Relaxed structures from a DFT study of gaseous GaMeF; name: fluoro(methyl)gallium

They can include metastable forms and fragments. An ion may have rearranged or come apart. Learned potentials proposed many of the starting structures.

The neutral form of GaMeF (1 C, 1 F, 1 Ga and 3 H atoms, doublet), relaxed in ωB97X-D3(BJ):
6
pbc="F F F"
Ga 0.701 -0.006 1.239
C -0.121 0.369 -0.547
H -1.205 0.308 -0.426
H 0.21 -0.417 -1.229
H 0.165 1.348 -0.927
F 0.251 -1.601 1.89

The cation of GaMeF (1 C, 1 F, 1 Ga and 3 H atoms, charge +1, singlet), relaxed in ωB97X-D3(BJ):
6
pbc="F F F"
Ga -0.905 -0.27 0.668
C 0.586 0.176 -0.432
H 0.366 -0.166 -1.445
H 0.712 1.26 -0.402
H 1.462 -0.333 -0.027
F -2.22 -0.668 1.637

The anion of GaMeF (1 C, 1 F, 1 Ga and 3 H atoms, charge -1, singlet), relaxed in ωB97X-D3(BJ):
6
pbc="F F F"
Ga 0.978 -0.171 1.246
C -0.068 0.402 -0.468
H -1.124 0.569 -0.211
H -0.036 -0.412 -1.206
H 0.33 1.314 -0.932
F -0.08 -1.702 1.571
